Relaxed crystal structures

TlPO4 (Cmcm), relaxed in PBEsol:
{"group": "Cmcm", "cell": {"a": 5.442, "b": 8.135, "c": 7.146}, "sites": [["Tl", "4a", 0, 0, 0], ["P", "4c", 0, 0.353, 0.25], ["O", "8f", 0, 0.2571, 0.0656], ["O", "8g", 0.2341, 0.4664, 0.25]]}

TlLu(PO4)2 (C2/m), relaxed in HSE06:
{"group": "C2/m", "cell": {"a": 8.24, "b": 5.412, "c": 7.177, "beta": 93.15}, "sites": [["Tl", "2a", 0, 0, 0], ["Lu", "2c", 0, 0, 0.5], ["P", "4i", 0.3496, 0, 0.25], ["O", "4i", 0.2509, 0, 0.0623], ["O", "4i", 0.2483, 0, 0.4187], ["O", "8j", 0.4583, 0.2347, 0.2565]]}

AuPO3 (Ima2), relaxed in HSE06:
{"group": "Ima2", "cell": {"a": 6.319, "b": 14.58, "c": 4.539}, "sites": [["Au", "4a", 0, 0, 0], ["P", "4b", 0.25, 0.1854, 0.9451], ["O", "4b", 0.25, 0.2809, 0.1115], ["O", "8c", 0.0457, 0.1375, 0.0054]]}

Au2AsPO6 (Cm), relaxed in HSE06:
{"group": "Cm", "cell": {"a": 15.979, "b": 6.367, "c": 4.648, "beta": 113.86}, "sites": [["Au", "4b", 0, 0.244, 0], ["P", "2a", 0.1814, 0, 0.0921], ["As", "2a", 0.3157, 0, 0.7814], ["O", "2a", 0.2799, 0, 0.3729], ["O", "2a", 0.2095, 0, 0.8], ["O", "4b", 0.1341, 0.2028, 0.0918], ["O", "4b", 0.366, 0.2262, 0.9192]]}

HgHf(PO4)2 (C2/m), relaxed in HSE06:
{"group": "C2/m", "cell": {"a": 8.899, "b": 5.41, "c": 8.008, "beta": 102.83}, "sites": [["Hg", "2a", 0, 0, 0], ["Hf", "2c", 0, 0, 0.5], ["P", "4i", 0.3085, 0, 0.2884], ["O", "4i", 0.225, 0, 0.0971], ["O", "4i", 0.1924, 0, 0.4023], ["O", "8j", 0.4095, 0.2311, 0.3212]]}

AuPO3 (Cc), relaxed in HSE06:
{"group": "Cc", "cell": {"a": 7.009, "b": 14.521, "c": 4.542, "beta": 118.09}, "sites": [["Au", "4a", 0, 0.251, 0], ["P", "4a", 0.2514, 0.4351, 0.3062], ["O", "4a", 0.0408, 0.3878, 0.0978], ["O", "4a", 0.2544, 0.4693, 0.6411], ["O", "4a", 0.4579, 0.3854, 0.393]]}
